Relaxed structures: P21/m TiS3(001) on Ia-3 Sc2O3(110)

4 cells of TiS3(001) on 1 of Sc2O3(110), with [1-20] along [1-1-1]; the film is strained by +2.2% and −1.4% in the plane and −0.3% along its normal. The learned potential PET-MAD placed the film on the substrate, for up to three pairs of terminations. DFT then relaxed up to 6 Å on each side of the interface, with the rest of the substrate held and the rest of the film rigid, and the same atoms of each slab alone.

The interface (72 O, 72 S, 48 Sc and 24 Ti atoms), relaxed in r2SCAN+rVV10:
216
Lattice="8.5228 0 0 -2.8409 8.0354 0 0 0 60.48" pbc="T T F"
O 7.678 1.97 7.847
O 5.066 3.939 7.766
O 3.161 1.71 7.999
Sc 1.154 2.233 8.019
O 2.603 6.439 7.981
Sc 7.046 3.997 8.188
Sc 1.405 8.003 8.201
O 0.702 4.106 8.328
O -1.932 6.009 8.349
Sc 4.493 5.791 8.354
Sc 4.391 2.844 9.359
O 0.416 7.025 9.594
O 5.226 0.878 9.652
O 0.933 1.186 9.674
Sc 1.641 5.304 9.669
Sc 7.297 1.265 9.752
O 3.645 4.728 9.898
O 4.749 7.262 9.912
O 6.461 3.25 9.955
Sc -1.66 7.117 10.002
O 3.503 2.229 11.232
O 0.826 4.019 11.159
Sc 4.036 0.143 11.295
O 6.346 5.679 11.442
Sc 1.421 2.01 11.533
Sc 4.25 6.023 11.517
O 2.167 6.352 11.557
O 7.85 1.783 11.758
Sc -1.213 3.865 11.756
O -0.802 8.019 11.828
Sc 1.623 4.879 12.979
O 4.864 0.724 13.069
O 3.78 4.787 13.138
O 4.864 7.308 13.064
Sc 4.059 2.727 13.228
Sc -1.623 6.744 13.228
O 6.095 3.15 13.318
O 1.902 2.818 13.386
O -0.413 5.013 13.391
Sc 6.9 1.148 13.476
O -0.671 7.935 14.645
O 1.902 5.987 14.719
Sc 4.059 6.17 14.719
O -0.413 2.155 14.894
Sc 4.261 0 14.967
Sc -1.421 4.018 14.967
O 6.095 5.88 15.041
Sc 1.623 1.865 15.216
O 3.78 2.048 15.216
O 6.353 0.101 15.29
O 6.095 3.023 16.544
O 3.78 5.217 16.549
Sc -1.218 6.888 16.459
O -0.413 4.885 16.617
Sc 7.305 1.291 16.707
Sc 1.623 5.309 16.707
O 1.902 3.248 16.797
O 0.818 0.727 16.871
O 0.818 7.311 16.866
Sc 4.059 3.157 16.956
O 3.659 8.032 18.125
Sc 6.9 4.161 18.199
O -2.17 6.255 18.198
O 3.512 1.679 18.373
Sc 1.421 2.009 18.447
Sc 4.261 6.027 18.447
O -0.671 2.338 18.521
O 2.17 5.798 18.695
Sc 1.623 7.892 18.695
O 4.864 4.021 18.769
Sc 7.305 0.861 19.938
O 2.023 3.291 20.023
O -0.818 4.742 20.028
O 0.939 0.77 20.097
Sc 4.059 2.727 20.187
Sc -1.623 6.744 20.187
O 4.743 6.836 20.345
O 0.413 7.168 20.277
O 5.269 0.995 20.35
Sc 1.218 5.165 20.435
O 5.01 3.917 21.604
O 7.584 1.969 21.678
Sc 1.218 2.152 21.678
Sc 4.261 0 21.926
Sc -1.421 4.018 21.926
O 2.428 6.173 21.853
O 3.254 1.862 22
O 0.671 4.119 22.248
Sc 4.464 5.883 22.175
O -1.902 6.066 22.175
Sc 4.473 2.88 23.399
O 0.942 1.171 23.488
O 0.396 7.034 23.49
O 5.271 0.859 23.57
Sc 7.299 1.283 23.625
Sc 1.639 5.304 23.642
O 4.74 7.264 23.741
O 6.508 3.302 23.825
O 3.659 4.747 23.814
Sc -1.651 7.174 23.869
Sc 4.043 0.106 25.138
O 3.471 2.193 25.073
O 0.833 3.973 25.066
O 6.325 5.688 25.316
Sc 1.403 1.979 25.421
O 2.152 6.345 25.447
Sc 4.212 6.028 25.481
O 7.837 1.752 25.597
Sc -1.236 3.867 25.708
O -0.83 8.012 25.763
Sc 1.62 4.762 26.78
O 4.822 0.725 26.935
O 3.699 4.693 26.871
Sc 4.019 2.724 26.959
Sc -1.652 6.691 26.967
O 4.936 7.345 27.021
Sc 6.733 1.074 27.125
O 6.095 3.038 27.106
O 1.933 2.752 27.245
O -0.325 5.207 27.224
S 1.966 5.782 29.628
S 7.659 1.757 29.68
S 5.942 5.384 29.7
S -0.909 7.769 29.664
S 3.122 1.373 29.755
S 0.279 3.425 29.799
S 4.768 3.742 29.754
S 3.132 7.434 29.783
Ti 1.104 1.555 31.206
Ti 6.777 3.568 31.204
Ti 3.947 5.572 31.194
Ti 1.1 7.562 31.19
S 5.361 1.552 32.118
S 2.522 3.564 32.118
S -0.32 5.571 32.112
S 5.366 7.58 32.115
S 2.522 0.539 32.953
S -0.326 2.545 32.961
S 5.364 4.573 32.963
S 2.514 6.566 32.954
Ti 6.783 0.546 33.873
Ti 3.942 2.555 33.873
Ti 1.101 4.564 33.873
Ti -1.74 6.573 33.873
S 4.776 0.71 35.345
S 1.935 2.719 35.345
S -0.906 4.728 35.345
S 4.776 6.736 35.345
S 0.248 0.367 35.373
S 5.93 2.376 35.373
S 3.088 4.385 35.373
S 0.248 6.394 35.373
S 6.594 0.289 38.436
S 2.594 0.637 38.407
S 3.753 2.298 38.436
S -0.247 2.646 38.407
S 0.912 4.307 38.436
S 5.435 4.654 38.407
S -1.929 6.316 38.436
S 2.594 6.663 38.407
Ti 4.588 0.453 39.906
Ti 1.747 2.462 39.906
Ti -1.094 4.471 39.906
Ti 4.588 6.48 39.906
S 0.328 0.458 40.825
S 6.01 2.467 40.825
S 3.169 4.476 40.825
S 0.328 6.485 40.825
S 3.169 1.458 41.665
S 0.328 3.467 41.665
S 6.009 5.476 41.665
S 3.169 7.485 41.665
Ti 7.431 1.462 42.585
Ti 4.59 3.471 42.585
Ti 1.749 5.48 42.585
Ti -1.092 7.489 42.585
S 0.895 1.283 44.084
S 5.424 1.626 44.056
S 6.577 3.292 44.084
S 2.583 3.634 44.056
S 3.736 5.301 44.084
S -0.258 5.643 44.056
S 0.895 7.309 44.084
S 5.424 7.652 44.056
S 7.241 1.205 47.147
S 3.242 1.552 47.119
S 4.401 3.214 47.147
S 0.401 3.561 47.119
S 1.559 5.223 47.147
S 6.083 5.57 47.119
S -1.281 7.231 47.147
S 3.242 7.579 47.119
Ti 5.236 1.369 48.618
Ti 2.395 3.378 48.618
Ti -0.446 5.387 48.618
Ti 5.236 7.396 48.618
S 0.977 1.369 49.534
S 6.659 3.378 49.534
S 3.818 5.387 49.534
S 0.977 7.396 49.534
S 6.657 0.365 50.36
S 3.816 2.373 50.36
S 0.975 4.382 50.36
S -1.866 6.391 50.36
Ti 2.397 0.366 51.282
Ti -0.444 2.375 51.282
Ti 5.238 4.384 51.282
Ti 2.397 6.393 51.282
S 4.399 0.186 52.768
S 0.388 0.539 52.754
S 1.558 2.195 52.768
S 6.07 2.548 52.754
S -1.283 4.204 52.768
S 3.229 4.557 52.754
S 4.399 6.213 52.768
S 0.388 6.566 52.754

The strained slab of P21/m TiS3(001) alone (72 S and 24 Ti atoms), relaxed in r2SCAN+rVV10:
96
Lattice="8.5228 0 0 -2.8409 8.0354 0 0 0 38.4" pbc="T T F"
S 3.083 1.357 7.674
S 7.601 1.702 7.666
S 0.242 3.366 7.674
S 4.76 3.711 7.666
S 5.924 5.374 7.674
S 1.919 5.72 7.666
S 3.083 7.383 7.674
S -0.922 7.729 7.666
Ti 1.079 1.527 9.154
Ti 6.76 3.536 9.154
Ti 3.919 5.544 9.154
Ti 1.078 7.553 9.154
S 5.341 1.528 10.072
S 2.5 3.537 10.072
S -0.341 5.546 10.072
S 5.341 7.555 10.072
S 2.499 0.522 10.912
S -0.342 2.53 10.912
S 5.34 4.539 10.912
S 2.499 6.548 10.912
Ti 6.762 0.523 11.828
Ti 3.921 2.531 11.828
Ti 1.08 4.54 11.828
Ti -1.761 6.549 11.828
S 0.227 0.344 13.327
S 4.755 0.686 13.299
S 5.909 2.352 13.327
S 1.915 2.695 13.299
S 3.068 4.361 13.327
S -0.926 4.704 13.299
S 0.227 6.37 13.327
S 4.755 6.713 13.299
S 6.573 0.265 16.39
S 2.574 0.613 16.362
S 3.732 2.274 16.39
S -0.267 2.622 16.362
S 0.891 4.283 16.39
S 5.415 4.631 16.362
S -1.95 6.292 16.39
S 2.573 6.639 16.362
Ti 4.567 0.43 17.861
Ti 1.727 2.438 17.861
Ti -1.114 4.447 17.861
Ti 4.567 6.456 17.861
S 0.307 0.434 18.779
S 5.989 2.443 18.779
S 3.148 4.452 18.779
S 0.307 6.461 18.779
S 3.148 1.435 19.62
S 0.307 3.444 19.62
S 5.989 5.452 19.62
S 3.148 7.461 19.62
Ti 7.41 1.438 20.539
Ti 4.569 3.447 20.539
Ti 1.728 5.456 20.539
Ti -1.113 7.465 20.539
S 0.874 1.259 22.039
S 5.403 1.602 22.011
S 6.556 3.268 22.039
S 2.562 3.611 22.011
S 3.715 5.277 22.039
S -0.279 5.62 22.011
S 0.874 7.286 22.039
S 5.403 7.628 22.011
S 7.221 1.181 25.102
S 3.221 1.529 25.073
S 4.38 3.19 25.102
S 0.38 3.538 25.073
S 1.539 5.199 25.102
S 6.062 5.546 25.073
S -1.302 7.208 25.102
S 3.221 7.555 25.073
Ti 5.215 1.345 26.572
Ti 2.374 3.354 26.572
Ti -0.467 5.363 26.572
Ti 5.215 7.372 26.572
S 0.956 1.346 27.488
S 6.638 3.354 27.488
S 3.797 5.363 27.488
S 0.956 7.372 27.488
S 6.636 0.341 28.315
S 3.795 2.35 28.315
S 0.954 4.359 28.315
S -1.887 6.367 28.315
Ti 2.377 0.343 29.237
Ti -0.464 2.352 29.237
Ti 5.218 4.361 29.237
Ti 2.376 6.369 29.237
S 4.379 0.163 30.723
S 0.367 0.515 30.708
S 1.538 2.172 30.723
S 6.049 2.524 30.708
S -1.303 4.181 30.723
S 3.208 4.533 30.708
S 4.378 6.189 30.723
S 0.367 6.542 30.708

The interface (72 O, 72 S, 48 Sc and 24 Ti atoms), relaxed in r2SCAN+rVV10:
216
Lattice="8.5228 0 0 -2.8409 8.0354 0 0 0 60.48" pbc="T T F"
O 0.885 1.275 7.818
O 0.315 6.831 7.812
O 5.252 0.991 7.902
Sc 4.626 2.942 7.934
O 3.568 4.7 7.975
Sc 7.327 1.28 8.118
O 6.525 3.292 8.13
Sc 1.642 5.369 8.095
O 4.826 7.355 8.174
Sc -1.615 7.319 8.262
Sc 4.08 0.155 9.316
O 0.819 4.048 9.298
O 3.53 2.274 9.456
Sc 1.431 2.044 9.621
O 6.374 5.714 9.606
Sc 4.32 6.022 9.556
O 2.201 6.366 9.724
Sc -1.215 3.912 9.917
O 2.016 0.049 9.976
O -0.637 1.825 9.986
O 4.854 0.717 11.218
Sc 1.647 4.875 11.188
O 4.861 7.302 11.235
O 3.778 4.79 11.305
Sc 4.061 2.735 11.431
Sc -1.639 6.75 11.406
O 6.09 3.157 11.489
O 1.902 2.85 11.564
O -0.4 5.02 11.564
Sc 6.887 1.134 11.656
O -0.671 7.935 12.8
O 1.902 5.987 12.874
Sc 4.059 6.17 12.874
O -0.413 2.155 13.049
Sc 4.261 0 13.122
Sc -1.421 4.018 13.122
O 6.095 5.88 13.196
O 6.353 0.101 13.444
Sc 1.623 1.865 13.371
O 3.78 2.048 13.371
Sc -1.218 6.888 14.614
O 6.095 3.023 14.698
O 3.78 5.217 14.704
O -0.413 4.885 14.772
Sc 7.305 1.291 14.862
Sc 1.623 5.309 14.862
O 0.818 0.727 15.026
O 1.902 3.248 14.952
O 0.818 7.311 15.021
Sc 4.059 3.157 15.11
O 3.659 8.032 16.28
Sc 6.9 4.161 16.353
O -2.17 6.255 16.353
O 3.512 1.679 16.528
Sc 1.421 2.009 16.602
Sc 4.261 6.027 16.602
O -0.671 2.338 16.676
O 4.864 4.021 16.924
O 2.17 5.798 16.85
Sc 1.623 7.892 16.85
Sc 7.305 0.861 18.093
O 2.023 3.291 18.178
O -0.818 4.742 18.183
O 0.939 0.77 18.252
Sc 4.059 2.727 18.341
Sc -1.623 6.744 18.341
O 0.413 7.168 18.431
O 5.269 0.995 18.505
O 4.743 6.836 18.5
Sc 1.218 5.165 18.59
O 7.584 1.969 19.833
Sc 1.218 2.152 19.833
O 5.01 3.917 19.759
O 2.428 6.173 20.008
Sc 4.261 0 20.081
Sc -1.421 4.018 20.081
O 3.254 1.862 20.155
Sc 4.464 5.883 20.33
O -1.902 6.066 20.33
O 0.671 4.119 20.403
Sc 4.464 2.87 21.573
O 5.269 0.867 21.731
O 0.939 1.2 21.663
O 0.413 7.04 21.657
Sc 7.305 1.291 21.821
Sc 1.623 5.309 21.821
O 4.743 7.266 21.911
O 6.5 3.294 21.979
O 3.659 4.745 21.985
Sc -1.623 7.174 22.069
O 0.804 4.032 23.225
Sc 4.053 0.151 23.293
O 3.511 2.234 23.289
Sc 1.42 2.008 23.522
O 6.354 5.701 23.496
Sc 4.272 6.031 23.536
O 2.177 6.373 23.61
O 7.861 1.788 23.814
Sc -1.197 3.875 23.764
O 2.013 0 23.89
Sc 1.659 4.924 25.044
O 4.899 0.764 25.092
O 3.776 4.796 25.147
O 4.867 7.326 25.154
Sc 4.074 2.753 25.289
O 1.926 2.836 25.381
O 6.134 3.147 25.401
Sc -1.644 6.746 25.376
O -0.411 5.032 25.462
Sc 6.966 1.175 25.669
O 1.928 6.048 26.696
Sc 4.024 6.249 26.7
O -0.708 7.973 26.708
Sc 4.3 0.011 26.866
Sc -1.397 4.048 26.863
O -0.318 2.287 26.985
O 5.925 5.626 27.049
Sc 1.701 1.811 27.059
O 3.723 2.05 27.204
O 6.293 0.089 27.302
S 6.488 3.225 29.625
S 3.666 5.241 29.608
S 0.849 1.212 29.708
S 2.47 3.602 29.683
S -0.337 5.588 29.657
S 0.821 7.255 29.652
S 5.338 7.612 29.706
S 5.338 1.566 29.762
Ti 4.511 3.422 31.146
Ti 1.67 5.436 31.141
Ti 7.352 1.417 31.165
Ti -1.181 7.425 31.159
S 3.091 1.413 32.074
S 0.248 3.426 32.07
S 5.929 5.429 32.066
S 3.092 7.44 32.071
S 0.252 0.407 32.92
S 5.932 2.431 32.916
S 3.088 4.43 32.901
S 0.253 6.43 32.908
Ti 4.513 0.41 33.827
Ti 1.672 2.419 33.827
Ti -1.169 4.428 33.827
Ti 4.513 6.437 33.827
S 6.5 0.231 35.327
S 2.506 0.574 35.298
S 3.659 2.24 35.327
S -0.335 2.583 35.298
S 0.818 4.249 35.327
S 5.347 4.591 35.298
S -2.023 6.258 35.327
S 2.506 6.6 35.298
S 4.323 0.153 38.389
S 0.324 0.5 38.361
S 1.483 2.162 38.389
S 6.006 2.509 38.361
S -1.358 4.171 38.389
S 3.165 4.518 38.361
S 4.323 6.179 38.389
S 0.324 6.527 38.361
Ti 2.318 0.317 39.86
Ti -0.523 2.326 39.86
Ti 5.159 4.335 39.86
Ti 2.318 6.344 39.86
S 6.58 0.322 40.778
S 3.74 2.331 40.778
S 0.899 4.34 40.778
S -1.942 6.348 40.778
S 0.898 1.322 41.619
S 6.58 3.331 41.619
S 3.739 5.34 41.619
S 0.898 7.349 41.619
Ti 5.16 1.326 42.538
Ti 2.319 3.335 42.538
Ti -0.522 5.343 42.538
Ti 5.16 7.352 42.538
S 7.148 1.147 44.038
S 3.153 1.489 44.01
S 4.307 3.156 44.038
S 0.313 3.498 44.01
S 1.466 5.164 44.038
S 5.994 5.507 44.01
S -1.375 7.173 44.038
S 3.153 7.516 44.01
S 4.971 1.069 47.101
S 0.972 1.416 47.072
S 2.13 3.078 47.101
S 6.653 3.425 47.072
S -0.711 5.086 47.101
S 3.812 5.434 47.072
S 4.971 7.095 47.101
S 0.971 7.443 47.072
Ti 2.966 1.233 48.571
Ti 0.124 3.242 48.571
Ti 5.806 5.251 48.571
Ti 2.965 7.26 48.571
S 7.23 1.233 49.487
S 4.389 3.242 49.487
S 1.548 5.251 49.487
S -1.293 7.26 49.487
S 4.387 0.228 50.314
S 1.546 2.237 50.314
S -1.295 4.246 50.314
S 4.387 6.255 50.314
Ti 0.127 0.23 51.236
Ti 5.809 2.239 51.236
Ti 2.968 4.248 51.236
Ti 0.127 6.257 51.236
S 2.129 0.05 52.722
S 6.641 0.403 52.707
S -0.712 2.059 52.722
S 3.8 2.412 52.707
S 4.97 4.068 52.722
S 0.959 4.421 52.707
S 2.129 6.077 52.722
S -1.882 6.429 52.707
